Relaxed structures from a DFT study of Cu on Al's site paired with one Al vacancy in Cu2Al3 (P-3m1)

They can include metastable forms and reference structures, such as a clean host or a free molecule. Learned potentials proposed many of the starting structures, and made any amorphous part.

A periodic cell (Al79Cu55), relaxed in r2SCAN:
134
Lattice="6.1526 -10.6565 0 -6.1526 -10.6565 0 0 0 -14.975" pbc="T T T"
Al 0.001 -14.206 -14.965
Al -2.046 -10.655 -14.969
Al 2.042 -10.653 -14.965
Al 6.147 -10.661 -14.961
Al -4.098 -7.107 -14.965
Al 0 -7.115 -14.965
Al 4.099 -7.107 -14.959
Al -2.051 -3.553 -14.967
Al 2.045 -3.556 -14.96
Cu 0 -16.578 -14.181
Cu -2.057 -13.031 -14.189
Cu 2.048 -13.025 -14.185
Cu -4.109 -9.476 -14.19
Cu 4.098 -9.471 -14.175
Cu -2.051 -5.925 -14.185
Cu 2.052 -5.926 -14.175
Cu -0.004 -2.372 -14.158
Cu -0.002 -9.475 -14.149
Al -0.001 -18.95 -13.208
Al -2.055 -15.392 -13.208
Al 2.059 -15.389 -13.212
Al -4.098 -11.839 -13.197
Al -0.012 -11.825 -13.206
Al 4.086 -11.838 -13.199
Al -2.043 -8.307 -13.206
Al 2.028 -8.303 -13.199
Al -0.005 -4.752 -13.198
Al 0.011 -16.571 -11.718
Al -2.042 -13.016 -11.732
Al 2.009 -13.012 -11.726
Al -4.09 -9.471 -11.732
Al 4.082 -9.464 -11.717
Al -2.061 -5.963 -11.726
Al 2.049 -5.943 -11.717
Al -0.006 -2.372 -11.7
Al -0.021 -9.486 -11.602
Cu 0.009 -18.933 -10.767
Cu -2.036 -15.392 -10.766
Cu 2.039 -15.401 -10.755
Cu -0.039 -11.853 -10.758
Cu -2.08 -8.317 -10.759
Cu -4.055 -11.815 -10.734
Cu 4.032 -11.804 -10.74
Cu 2.038 -8.297 -10.737
Cu -0.002 -4.816 -10.74
Al 6.143 -10.662 -9.994
Al 4.097 -7.108 -9.969
Al 2.041 -3.559 -9.995
Al -2.039 -3.546 -10.024
Al -0.003 -14.163 -9.878
Al -4.062 -7.132 -9.877
Al 1.795 -10.591 -9.708
Al -0.069 -7.36 -9.707
Al -1.732 -10.474 -9.506
Cu -2.091 -12.983 -9.251
Cu -4.084 -9.53 -9.251
Cu 0.007 -16.574 -9.194
Cu 2.093 -13.022 -9.241
Cu 4.05 -9.503 -9.204
Cu 2 -5.95 -9.204
Cu -2.026 -5.887 -9.241
Cu 0.001 -2.369 -9.19
Al 0.007 -18.977 -8.245
Al -2.074 -15.373 -8.244
Al 2.088 -15.373 -8.234
Cu 0.021 -11.87 -8.229
Al 4.101 -11.861 -8.235
Al -4.108 -11.845 -8.234
Cu -2.064 -8.259 -8.229
Al 2.056 -8.286 -8.206
Al -0.018 -4.727 -8.234
Al -0.131 -9.549 -7.075
Al 0.005 -16.574 -6.753
Al -1.943 -12.952 -6.807
Al 1.95 -12.966 -6.801
Al -3.984 -9.416 -6.808
Al -2.05 -6.039 -6.801
Al 4.107 -9.476 -6.743
Al 2.051 -5.915 -6.743
Al 0.009 -2.364 -6.741
Cu 0.019 -18.951 -5.794
Cu -2.046 -15.374 -5.793
Cu 2.058 -15.39 -5.795
Cu -4.079 -11.828 -5.797
Cu 4.091 -11.845 -5.797
Cu 2.041 -8.295 -5.782
Cu -0.009 -4.744 -5.797
Cu 0.005 -11.8 -5.736
Cu -2.013 -8.306 -5.736
Al -2.046 -17.759 -5.006
Al -4.102 -14.201 -5.022
Al 0.006 -14.2 -5.008
Al -6.146 -10.662 -5.022
Al -2.051 -10.658 -4.983
Al 2.06 -10.647 -5.017
Al -4.09 -7.105 -5.008
Al 0.013 -7.102 -5.018
Al -2.053 -3.554 -5.048
Cu 0.007 -9.469 -4.287
Cu 0.006 -16.574 -4.205
Cu -2.052 -13.028 -4.225
Cu 2.059 -13.022 -4.226
Cu -4.104 -9.473 -4.225
Cu 4.112 -9.47 -4.197
Cu -2.043 -5.916 -4.227
Cu 2.059 -5.914 -4.197
Cu -0.004 -2.371 -4.189
Al 2.06 -15.388 -3.253
Al 4.101 -11.84 -3.252
Al -2.039 -8.291 -3.25
Al 2.045 -8.292 -3.255
Al 0.001 -4.739 -3.252
Al 0.007 -18.946 -3.246
Al -2.047 -15.388 -3.245
Al -4.101 -11.841 -3.249
Al 0.004 -11.83 -3.25
Al 0.002 -16.576 -1.751
Al -2.05 -13.025 -1.758
Al 2.05 -13.025 -1.76
Al -4.101 -9.473 -1.758
Al 0.003 -9.472 -1.766
Al -2.051 -5.922 -1.76
Al 4.103 -9.47 -1.747
Al 2.054 -5.921 -1.747
Al -0.002 -2.37 -1.74
Cu 0.002 -18.944 -0.783
Cu -2.048 -15.393 -0.782
Cu 2.051 -15.394 -0.791
Cu -4.101 -11.841 -0.782
Cu 0.001 -11.841 -0.798
Cu 4.095 -11.84 -0.783
Cu -2.05 -8.289 -0.799
Cu 2.051 -8.289 -0.791
Cu -0.002 -4.743 -0.783

A periodic cell (Al79Cu55), relaxed in r2SCAN:
134
Lattice="6.1526 -10.6565 0 -6.1526 -10.6565 0 0 0 -14.975" pbc="T T T"
Al 0 -14.208 -14.969
Al 0.001 0 -14.955
Cu 0.001 -16.575 -14.183
Cu -2.049 -13.025 -14.183
Cu 2.05 -13.025 -14.183
Cu -4.104 -9.474 -14.177
Cu 0.001 -9.471 -14.192
Cu 4.105 -9.474 -14.177
Cu -2.049 -5.921 -14.192
Cu 2.051 -5.921 -14.192
Cu 0.001 -2.365 -14.177
Al 0.001 -18.92 -13.212
Al -2.053 -15.394 -13.22
Al 2.055 -15.395 -13.22
Al -4.08 -11.853 -13.211
Al 4.081 -11.853 -13.212
Al 0.001 -11.837 -13.22
Al -2.048 -8.287 -13.229
Al 2.049 -8.287 -13.229
Al 0.001 -4.739 -13.229
Al 0 -16.515 -11.701
Al -1.997 -13.056 -11.701
Al 1.998 -13.056 -11.702
Al -4.107 -9.476 -11.722
Al 0.001 -9.48 -11.73
Al 4.109 -9.476 -11.722
Al -2.056 -5.917 -11.73
Al 2.058 -5.917 -11.73
Al 0 -2.361 -11.722
Cu 0.001 -18.938 -10.767
Cu -2.062 -15.399 -10.76
Cu 2.063 -15.399 -10.761
Cu -4.096 -11.844 -10.766
Cu 0 -11.828 -10.76
Cu 4.096 -11.844 -10.767
Cu -2.051 -8.289 -10.775
Cu 2.052 -8.289 -10.775
Cu 0.001 -4.736 -10.775
Al -2.047 -17.755 -9.976
Al 2.049 -17.756 -9.976
Al -4.096 -14.209 -9.976
Cu 0.001 -14.21 -9.995
Al 4.097 -14.209 -9.976
Al -2.047 -10.662 -9.976
Al 2.048 -10.662 -9.976
Al 0.001 -7.104 -9.986
Al 0 0.001 -9.958
Cu 0.001 -16.59 -9.199
Cu -2.062 -13.018 -9.199
Cu 2.064 -13.018 -9.199
Cu -4.101 -9.472 -9.183
Cu 0 -9.479 -9.191
Cu 4.102 -9.472 -9.183
Cu -2.055 -5.917 -9.191
Cu 2.057 -5.917 -9.19
Cu 0.001 -2.368 -9.183
Al 0 -18.921 -8.225
Al -1.985 -15.355 -8.241
Al 1.988 -15.356 -8.241
Al -4.081 -11.852 -8.225
Al 0.001 -11.916 -8.241
Al 4.082 -11.852 -8.225
Al -2.047 -8.287 -8.233
Al 2.048 -8.287 -8.232
Al 0.001 -4.74 -8.232
Al 0.002 -16.548 -6.727
Al -2.026 -13.039 -6.727
Al 2.028 -13.039 -6.727
Al -4.106 -9.475 -6.737
Al 0.001 -9.515 -6.743
Al 4.107 -9.475 -6.737
Al -2.085 -5.9 -6.743
Al 2.088 -5.899 -6.743
Al 0.001 -2.363 -6.737
Cu 0.001 -18.953 -5.777
Cu -2.01 -15.37 -5.753
Cu 2.015 -15.371 -5.753
Cu 0.001 -11.886 -5.754
Cu -4.108 -11.836 -5.777
Cu 4.109 -11.836 -5.777
Cu -2.057 -8.293 -5.788
Cu 2.059 -8.293 -5.788
Cu 0.001 -4.728 -5.787
Al -2.037 -17.737 -4.994
Al 2.038 -17.737 -4.994
Al -4.074 -14.208 -4.994
Al 4.076 -14.209 -4.994
Al -2.037 -10.68 -4.994
Al 2.038 -10.68 -4.994
Al 0.001 -7.104 -5.029
Al 0.001 0 -4.977
Cu 0.001 -16.536 -4.242
Cu -2.016 -13.044 -4.242
Cu 2.016 -13.045 -4.242
Cu -4.094 -9.468 -4.202
Cu 0 -9.466 -4.214
Cu 4.095 -9.468 -4.203
Cu -2.044 -5.923 -4.213
Cu 2.047 -5.923 -4.214
Cu 0 -2.376 -4.202
Al 0.001 -18.927 -3.252
Al -2.019 -15.374 -3.269
Al 2.021 -15.375 -3.268
Al 0 -11.876 -3.269
Al -4.085 -11.849 -3.252
Al 4.086 -11.85 -3.252
Al -2.043 -8.284 -3.256
Al 2.044 -8.284 -3.256
Al 0.001 -4.744 -3.256
Al 0.001 -16.562 -1.774
Al -2.038 -13.031 -1.773
Al 2.038 -13.032 -1.774
Al -4.102 -9.473 -1.753
Al 0.001 -9.492 -1.769
Al 4.104 -9.473 -1.753
Al -2.067 -5.91 -1.769
Al 2.069 -5.91 -1.769
Al 0.001 -2.366 -1.753
Cu 0.001 -18.944 -0.791
Cu -2.052 -15.394 -0.793
Cu 2.054 -15.394 -0.792
Cu -4.1 -11.841 -0.791
Cu 0 -11.838 -0.792
Cu 4.101 -11.841 -0.791
Cu -2.047 -8.287 -0.805
Cu 2.049 -8.287 -0.805
Cu 0.001 -4.739 -0.805
Al -2.051 -10.656 -0.006
Al 2.052 -10.656 -0.007
Al -4.101 -7.105 -0.007
Al 0.001 -7.104 -0.026
Al 4.102 -7.105 -0.007
Al -2.049 -3.552 -0.007
Al 2.051 -3.552 -0.007

A periodic cell (Al79Cu55), relaxed in r2SCAN:
134
Lattice="6.1526 -10.6565 0 -6.1526 -10.6565 0 0 0 -14.975" pbc="T T T"
Al 6.149 -10.653 -14.97
Cu -0.003 -16.583 -14.189
Cu -2.052 -13.023 -14.2
Cu 2.054 -13.022 -14.2
Cu -4.104 -9.472 -14.178
Cu 0.001 -9.469 -14.181
Cu 4.101 -9.47 -14.167
Cu -2.046 -5.925 -14.191
Cu 2.052 -5.922 -14.179
Cu 0.002 -2.364 -14.185
Al -0.001 -18.946 -13.201
Al -2.052 -15.387 -13.224
Al 2.05 -15.389 -13.233
Al -4.095 -11.842 -13.216
Al 0.001 -11.837 -13.221
Al 4.098 -11.841 -13.21
Al -2.046 -8.294 -13.218
Al 2.044 -8.288 -13.205
Al 0.003 -4.736 -13.232
Al -0.002 -16.566 -11.722
Al -2.032 -13.014 -11.736
Al 2.037 -13.014 -11.732
Al -4.094 -9.475 -11.716
Al 0.007 -9.486 -11.716
Al 4.079 -9.473 -11.717
Al -2.057 -5.925 -11.726
Al 2.058 -5.931 -11.715
Al -0.003 -2.358 -11.724
Cu -2.036 -15.377 -10.768
Cu 2.041 -15.386 -10.778
Cu -4.083 -11.835 -10.757
Cu 0 -11.843 -10.769
Cu -2.053 -8.302 -10.765
Cu -0.006 -4.733 -10.791
Cu -0.001 -18.942 -10.745
Cu 4.087 -11.835 -10.74
Cu 2.046 -8.298 -10.682
Al -2.054 -17.754 -9.966
Al 2.045 -17.761 -9.95
Al 6.151 -10.656 -9.966
Al -0.005 -7.088 -9.979
Al -2.043 -3.554 -9.979
Al 2.036 -3.568 -9.991
Al 0.005 -14.161 -9.872
Al -1.996 -10.676 -9.852
Al 2.001 -10.68 -9.866
Cu -0.006 -16.576 -9.187
Cu -2.101 -13.056 -9.227
Cu 2.105 -13.037 -9.221
Cu -4.1 -9.477 -9.184
Cu 4.078 -9.47 -9.241
Cu 0.022 -9.4 -9.214
Cu 2.047 -5.952 -9.183
Cu -2.055 -5.918 -9.185
Cu -0.01 -2.361 -9.185
Al -0.1 -19.004 -8.174
Al -2.068 -15.389 -8.226
Al 2.059 -15.379 -8.233
Al -4.107 -11.857 -8.221
Cu -0.006 -11.851 -8.249
Al 4.102 -11.738 -8.17
Al -2.047 -8.274 -8.233
Al -0.002 -4.734 -8.243
Al 2.16 -8.379 -7.95
Al -1.925 -12.957 -6.79
Al 1.959 -12.971 -6.8
Al -0.062 -9.594 -6.813
Al 2.034 -5.923 -6.754
Al 0.015 -16.58 -6.747
Al -4.095 -9.456 -6.737
Cu 4.14 -9.488 -6.73
Al -2.056 -5.919 -6.74
Al -0.023 -2.378 -6.737
Cu -2.045 -15.435 -5.773
Cu 2.048 -15.378 -5.792
Cu -4.099 -11.842 -5.785
Cu -2.019 -8.283 -5.777
Cu -0.002 -4.769 -5.783
Cu 0.027 -18.909 -5.732
Cu 4.063 -11.88 -5.736
Cu 0.049 -11.814 -5.703
Al 2.117 -10.378 -5.317
Al 3.928 -7.282 -5.277
Al 6.114 -10.64 -5.093
Al 0.141 -7.202 -5.123
Al -4.095 -14.21 -5.028
Al 0.003 -14.213 -4.989
Al -2.056 -10.658 -4.979
Al -4.087 -7.093 -4.974
Al -2.056 -3.562 -4.993
Cu 2.056 -12.963 -4.262
Cu -0.053 -16.612 -4.238
Cu -2.058 -13.027 -4.224
Cu -4.116 -9.477 -4.203
Cu 0.014 -9.497 -4.236
Cu 4.125 -9.486 -4.196
Cu -1.994 -5.949 -4.224
Cu 2.074 -5.923 -4.227
Cu 0.004 -2.358 -4.21
Al 2.068 -8.301 -3.367
Al -2.055 -15.402 -3.257
Al 2.052 -15.392 -3.277
Al -4.112 -11.836 -3.252
Al -2.035 -8.303 -3.253
Al 0.023 -4.741 -3.262
Al -0.019 -18.958 -3.235
Al 0.008 -11.835 -3.24
Al 4.103 -11.82 -3.244
Al -0.005 -16.584 -1.772
Al -2.05 -13.028 -1.772
Al 2.058 -13.018 -1.783
Al -4.104 -9.465 -1.752
Al 0.017 -9.467 -1.77
Al 4.095 -9.47 -1.755
Al -2.041 -5.924 -1.772
Al 2.057 -5.938 -1.771
Al -0.006 -2.37 -1.76
Cu 0.003 -18.942 -0.773
Cu -2.05 -15.392 -0.797
Cu 2.054 -15.393 -0.818
Cu -4.101 -11.842 -0.788
Cu 0 -11.844 -0.793
Cu 4.104 -11.846 -0.782
Cu -2.046 -8.287 -0.794
Cu 2.052 -8.288 -0.828
Cu 0.005 -4.739 -0.803
Al 0.003 -14.213 -0.017
Al -2.047 -10.652 -0.01
Al 2.052 -10.647 -0.007
Al -4.098 -7.102 0.001
Al 0.01 -7.108 -0.012
Al 4.094 -7.108 -0.001
Al -2.048 -3.558 -0.009
Al 2.051 -3.558 -0.012

A periodic cell (Al79Cu55), relaxed in r2SCAN:
134
Lattice="6.1526 -10.6565 0 -6.1526 -10.6565 0 0 0 -14.975" pbc="T T T"
Al 0.009 -14.205 -14.973
Al 4.094 -14.204 -14.968
Al 2.053 -10.666 -14.971
Al -4.099 -7.1 -14.968
Al 4.102 -7.105 -14.963
Al 2.049 -3.555 -14.971
Al -0.002 -0.003 -14.961
Cu 0.001 -16.579 -14.181
Cu -2.054 -13.028 -14.192
Cu -4.102 -9.473 -14.182
Cu 0.003 -9.467 -14.202
Cu 4.105 -9.472 -14.177
Cu -2.05 -5.919 -14.19
Cu 2.056 -5.922 -14.168
Cu -0.002 -2.366 -14.178
Cu 2.051 -13.024 -14.145
Al 0 -18.943 -13.208
Al -2.041 -15.385 -13.202
Al 2.046 -15.377 -13.215
Al -4.096 -11.848 -13.214
Al 0.006 -11.845 -13.223
Al 4.085 -11.846 -13.205
Al -2.04 -8.287 -13.226
Al 2.049 -8.297 -13.206
Al -0.002 -4.736 -13.218
Al 0.006 -16.568 -11.721
Al -2.03 -13.014 -11.732
Al -4.091 -9.481 -11.72
Al 0.001 -9.496 -11.742
Al 4.1 -9.483 -11.718
Al -2.069 -5.918 -11.734
Al 2.06 -5.923 -11.709
Al -0.01 -2.351 -11.722
Al 2.027 -13.012 -11.611
Cu 0.008 -18.951 -10.768
Cu 2.025 -15.391 -10.754
Cu -4.093 -11.835 -10.76
Cu -0.025 -11.826 -10.779
Cu -2.049 -8.3 -10.772
Cu -0.04 -4.714 -10.764
Cu -1.991 -15.361 -10.732
Cu 4.088 -11.819 -10.746
Cu 2.053 -8.353 -10.738
Al -2.047 -17.764 -9.979
Al -4.101 -7.104 -9.976
Al 0.007 -7.095 -10.013
Al 2.046 -3.563 -10.005
Al 3.994 -14.148 -9.935
Al -2.016 -10.678 -9.886
Al 6.151 -10.657 -9.948
Al 0.186 -14.02 -9.682
Al 1.979 -10.9 -9.701
Cu 0.005 -16.52 -9.198
Cu -2.071 -13.064 -9.232
Cu -4.097 -9.477 -9.184
Cu 4.056 -9.507 -9.197
Cu 0.019 -9.433 -9.245
Cu -2.042 -5.9 -9.205
Cu 2.053 -5.927 -9.19
Cu -0.018 -2.382 -9.194
Al -0.01 -18.915 -8.231
Al -2.065 -15.389 -8.224
Al 2.092 -15.38 -8.224
Al -4.078 -11.874 -8.223
Al 4.072 -11.902 -8.216
Cu -0.031 -11.819 -8.239
Al -2.03 -8.28 -8.236
Al 2.037 -8.288 -8.227
Al 0.006 -4.739 -8.237
Al 1.865 -12.982 -6.931
Al -1.89 -13.009 -6.771
Al 0 -9.604 -6.799
Al 0.007 -16.506 -6.716
Al -4.1 -9.477 -6.742
Al 4.105 -9.487 -6.741
Al -2.053 -5.922 -6.738
Al 2.06 -5.925 -6.735
Al 0.007 -2.363 -6.737
Cu 0.001 -18.937 -5.782
Cu -2.056 -15.386 -5.782
Cu 2.061 -15.362 -5.79
Cu 4.087 -11.854 -5.787
Cu -4.087 -11.846 -5.783
Cu -2.043 -8.299 -5.79
Cu 2.044 -8.308 -5.789
Cu 0.002 -4.736 -5.794
Cu 0.013 -11.841 -5.714
Al 2.053 -17.745 -5.007
Al -4.092 -14.21 -5.017
Cu -0.007 -14.228 -4.961
Al 4.099 -14.209 -5.015
Al -2.044 -10.664 -4.998
Al 2.057 -10.663 -4.989
Al 0.005 -7.109 -5.023
Al 4.099 -7.099 -5.003
Al -0.001 -0.002 -4.994
Cu 2.064 -13.023 -4.282
Cu -0.001 -16.602 -4.208
Cu -2.064 -13.021 -4.235
Cu -4.097 -9.468 -4.206
Cu 0.005 -9.477 -4.231
Cu 4.105 -9.468 -4.198
Cu -2.049 -5.918 -4.206
Cu 2.055 -5.917 -4.193
Cu 0.004 -2.372 -4.202
Al -2 -15.364 -3.273
Al 1.998 -15.354 -3.289
Al 0.008 -11.915 -3.271
Al -4.093 -11.846 -3.251
Al 4.091 -11.849 -3.258
Al -2.04 -8.287 -3.255
Al 0.001 -4.739 -3.256
Al 0.002 -18.943 -3.243
Al 2.05 -8.288 -3.25
Al 0.003 -16.581 -1.754
Al -2.055 -13.024 -1.765
Al 2.062 -13.025 -1.768
Al -4.098 -9.472 -1.754
Al 0.002 -9.496 -1.776
Al -2.07 -5.909 -1.767
Al 2.069 -5.911 -1.753
Al -0.001 -2.367 -1.753
Al 4.104 -9.474 -1.748
Cu 0.005 -18.95 -0.778
Cu -2.046 -15.391 -0.788
Cu 2.052 -15.392 -0.806
Cu -4.103 -11.838 -0.788
Cu 0.003 -11.844 -0.809
Cu 4.106 -11.84 -0.793
Cu -2.047 -8.288 -0.799
Cu 2.051 -8.292 -0.788
Cu -0.005 -4.734 -0.796
Al -2.046 -10.659 0
Al 0.003 -7.1 -0.02

A periodic cell (Al79Cu55), relaxed in r2SCAN:
134
Lattice="6.1526 -10.6565 0 -6.1526 -10.6565 0 0 0 -14.975" pbc="T T T"
Al 6.147 -10.658 -14.965
Al 4.087 -7.107 -14.973
Cu -0.004 -16.584 -14.207
Cu -2.06 -13.022 -14.209
Cu 2.06 -13.022 -14.212
Cu -4.114 -9.479 -14.183
Cu 4.104 -9.473 -14.174
Cu -2.045 -5.93 -14.183
Cu 2.047 -5.925 -14.166
Cu -0.002 -2.363 -14.159
Cu 0.001 -9.474 -14.143
Al -0.006 -18.948 -13.199
Al -2.058 -15.385 -13.227
Al 2.051 -15.386 -13.238
Al -4.097 -11.843 -13.193
Al 0 -11.838 -13.226
Al 4.092 -11.837 -13.187
Al -2.047 -8.311 -13.222
Al 2.039 -8.299 -13.201
Al -0.001 -4.742 -13.216
Al -0.007 -16.563 -11.738
Al -2.031 -13.016 -11.745
Al 2.03 -13.015 -11.744
Al -4.108 -9.478 -11.729
Al 4.076 -9.468 -11.726
Al -2.07 -5.942 -11.722
Al 2.059 -5.943 -11.697
Al -0.01 -2.369 -11.704
Al 0.005 -9.511 -11.605
Cu -2.03 -15.374 -10.782
Cu 2.03 -15.386 -10.793
Cu 0.003 -11.878 -10.788
Cu -2.088 -8.335 -10.784
Cu -0.018 -4.779 -10.779
Cu -0.009 -18.931 -10.742
Cu -4.054 -11.821 -10.723
Cu 4.035 -11.808 -10.706
Cu 2.069 -8.32 -10.706
Al 2.048 -17.759 -9.968
Al 6.138 -10.654 -9.994
Al -0.015 -7.25 -10.009
Al 4.08 -7.095 -9.972
Al -2.049 -3.553 -9.993
Al 2.027 -3.592 -9.991
Al 0.003 -14.17 -9.893
Al -1.793 -10.604 -9.674
Al 1.745 -10.555 -9.612
Cu 4.031 -9.496 -9.26
Cu -0.01 -16.586 -9.196
Cu -2.113 -13.052 -9.245
Cu 2.102 -13.003 -9.243
Cu -4.09 -9.507 -9.212
Cu 1.992 -6.004 -9.154
Cu -2.029 -5.923 -9.192
Cu -0.011 -2.341 -9.186
Al 2.066 -15.379 -8.251
Cu -0.019 -11.936 -8.255
Al -2.099 -8.282 -8.273
Al -0.007 -4.675 -8.253
Al -0.106 -19.02 -8.183
Al -2.09 -15.407 -8.239
Al -4.107 -11.856 -8.217
Al 4.103 -11.742 -8.17
Al 2.262 -8.363 -7.879
Cu 0.034 -7.163 -7.489
Al -0.041 -9.693 -7.097
Al 0.017 -16.579 -6.759
Al -1.933 -12.97 -6.793
Al 1.965 -12.976 -6.806
Cu 4.193 -9.501 -6.721
Al -4.069 -9.444 -6.737
Al -2.098 -5.883 -6.723
Al 2.07 -5.874 -6.704
Al -0.02 -2.372 -6.726
Cu -2.026 -15.42 -5.765
Cu 2.034 -15.369 -5.79
Cu -4.088 -11.835 -5.781
Cu -1.947 -8.279 -5.823
Cu -0.007 -4.755 -5.785
Cu 0.055 -18.904 -5.731
Cu 4.057 -11.873 -5.732
Cu 0.056 -11.791 -5.716
Al 2.115 -10.34 -5.363
Al 3.928 -7.3 -5.302
Al 6.118 -10.639 -5.082
Al -4.101 -14.204 -5.009
Al 0.006 -14.194 -4.982
Al -2.049 -10.632 -5.005
Al 0.135 -7.164 -4.969
Al -4.055 -7.103 -4.986
Al -2.051 -3.553 -4.983
Cu -0.041 -16.608 -4.254
Cu 2.057 -12.95 -4.269
Cu 0.018 -9.503 -4.27
Cu -2.058 -13.009 -4.234
Cu -4.129 -9.481 -4.194
Cu 4.132 -9.493 -4.188
Cu -2.005 -5.925 -4.198
Cu 2.109 -5.91 -4.194
Cu 0.005 -2.346 -4.184
Al 2.081 -8.311 -3.371
Al 2.057 -15.384 -3.273
Al -2.035 -8.306 -3.28
Al 0.029 -4.73 -3.255
Al -0.018 -18.957 -3.231
Al -2.043 -15.389 -3.248
Al -4.11 -11.828 -3.239
Al 0.009 -11.815 -3.249
Al 4.104 -11.817 -3.232
Al 0 -16.582 -1.783
Al -2.045 -13.02 -1.777
Al 2.053 -13.014 -1.788
Al 0.015 -9.466 -1.775
Al -2.045 -5.922 -1.761
Al 2.068 -5.934 -1.756
Al -4.105 -9.461 -1.749
Al 4.1 -9.471 -1.75
Al -0.005 -2.365 -1.738
Cu 0.002 -18.936 -0.767
Cu -2.039 -15.385 -0.794
Cu 2.048 -15.388 -0.817
Cu -4.093 -11.84 -0.769
Cu 0 -11.843 -0.802
Cu 4.095 -11.847 -0.764
Cu -2.044 -8.287 -0.811
Cu 2.052 -8.29 -0.833
Cu 0.006 -4.746 -0.794
Al 0.004 -14.204 -0.011
Al -2.04 -10.645 -0.004
Al 2.043 -10.643 0
Al -4.09 -7.104 0
Al 0.009 -7.12 -0.001
Al -2.044 -3.563 -0.001
Al 2.046 -3.561 -0.002

A periodic cell (Al79Cu55), relaxed in r2SCAN:
134
Lattice="6.1526 -10.6565 0 -6.1526 -10.6565 0 0 0 -14.975" pbc="T T T"
Al -0.001 -14.209 -14.963
Al 4.101 -14.208 -14.969
Al 2.05 -10.657 -14.963
Al -4.101 -7.104 -14.966
Al -0.001 -7.104 -14.972
Al 4.1 -7.105 -14.954
Al 2.048 -3.554 -14.967
Al -0.001 0 -14.943
Cu -0.002 -16.578 -14.168
Cu -2.053 -13.028 -14.181
Cu 2.045 -13.025 -14.166
Cu -4.105 -9.471 -14.178
Cu -0.001 -9.468 -14.187
Cu 4.102 -9.472 -14.167
Cu -2.048 -5.923 -14.179
Cu 2.048 -5.924 -14.179
Cu 0.001 -2.364 -14.169
Al 0.014 -18.933 -13.2
Al -2.056 -15.379 -13.211
Al 2.054 -15.395 -13.212
Al 4.081 -11.853 -13.203
Al -4.071 -11.844 -13.187
Al -0.017 -11.829 -13.196
Al -2.053 -8.301 -13.199
Al 2.034 -8.299 -13.212
Al 0 -4.734 -13.216
Al -0.007 -16.52 -11.7
Al -2.003 -13.03 -11.688
Al 1.972 -13.047 -11.689
Al -4.079 -9.487 -11.709
Al -0.03 -9.496 -11.71
Al 4.103 -9.468 -11.72
Al -2.052 -5.933 -11.717
Al 2.058 -5.922 -11.725
Al 0.016 -2.354 -11.713
Cu -0.006 -18.935 -10.768
Cu -2.064 -15.404 -10.77
Cu 2.054 -15.404 -10.765
Cu 4.093 -11.833 -10.766
Cu 2.055 -8.289 -10.773
Cu 0.011 -4.737 -10.771
Cu -4.054 -11.816 -10.734
Cu -0.048 -11.811 -10.732
Cu -2.052 -8.333 -10.737
Al -2.05 -17.757 -9.974
Al -4.079 -14.18 -9.981
Cu -0.008 -14.198 -9.984
Al 4.097 -14.208 -9.995
Al -6.126 -10.656 -9.98
Al 2.014 -10.663 -9.987
Al -4.09 -7.124 -9.984
Al -0.014 -7.127 -9.989
Cu 0.007 -16.586 -9.204
Cu -2.054 -12.968 -9.236
Cu 2.065 -13.021 -9.199
Cu -4.063 -9.493 -9.232
Cu -0.045 -9.501 -9.234
Cu 4.096 -9.483 -9.198
Cu -2.056 -5.911 -9.2
Cu 2.048 -5.909 -9.203
Cu -0.004 -2.372 -9.196
Al 0.011 -18.95 -8.252
Al 2.004 -15.36 -8.269
Al -1.992 -15.335 -8.28
Al -0.02 -11.885 -8.28
Al -4.067 -11.826 -8.258
Al -2.05 -8.315 -8.259
Al 2.031 -8.295 -8.256
Al 4.098 -11.848 -8.244
Al -0.005 -4.735 -8.248
Al -0.001 -16.581 -6.756
Al -2.053 -13.005 -6.772
Al 2.041 -13.014 -6.757
Al -4.09 -9.477 -6.77
Al -0.013 -9.501 -6.782
Al 4.099 -9.472 -6.752
Al -2.068 -5.927 -6.768
Al 2.071 -5.908 -6.766
Al 0.017 -2.359 -6.756
Cu 0 -18.949 -5.79
Cu -2.049 -15.388 -5.802
Cu 2.052 -15.393 -5.8
Cu -4.106 -11.838 -5.781
Cu 0.004 -11.841 -5.787
Cu 4.106 -11.84 -5.79
Cu -2.05 -8.285 -5.791
Cu 2.047 -8.287 -5.8
Cu -0.001 -4.736 -5.801
Al 0 -14.209 -5.006
Al -2.051 -10.656 -4.992
Al 2.053 -10.655 -5.002
Al -4.103 -7.105 -5.002
Al 0 -7.104 -5.026
Al 4.101 -7.103 -5
Al -2.05 -3.551 -5.014
Al 2.051 -3.552 -5.005
Al 0 0.001 -4.997
Cu -0.002 -16.578 -4.202
Cu -2.051 -13.024 -4.207
Cu 2.05 -13.023 -4.203
Cu -4.102 -9.473 -4.204
Cu 0 -9.472 -4.216
Cu 4.103 -9.47 -4.198
Cu -2.051 -5.922 -4.214
Cu 2.05 -5.921 -4.211
Cu 0.001 -2.365 -4.202
Al 2.052 -15.39 -3.25
Al -0.004 -4.735 -3.254
Al 0.003 -18.945 -3.239
Al -2.051 -15.389 -3.249
Al -4.101 -11.841 -3.238
Al 0 -11.842 -3.245
Al 4.101 -11.844 -3.242
Al -2.05 -8.287 -3.249
Al 2.046 -8.289 -3.249
Al 0 -9.474 -1.756
Al -2.053 -5.923 -1.755
Al 2.054 -5.922 -1.752
Al -0.004 -16.577 -1.743
Al -2.051 -13.026 -1.748
Al 2.047 -13.023 -1.745
Al -4.104 -9.473 -1.745
Al 4.102 -9.469 -1.74
Al 0.002 -2.364 -1.744
Cu 0.001 -18.946 -0.78
Cu -2.053 -15.392 -0.791
Cu 2.052 -15.392 -0.792
Cu -4.103 -11.841 -0.778
Cu -0.001 -11.84 -0.787
Cu 4.103 -11.84 -0.783
Cu -2.05 -8.288 -0.79
Cu 2.047 -8.288 -0.791
Cu -0.003 -4.737 -0.795
Al -2.052 -10.656 -0.002
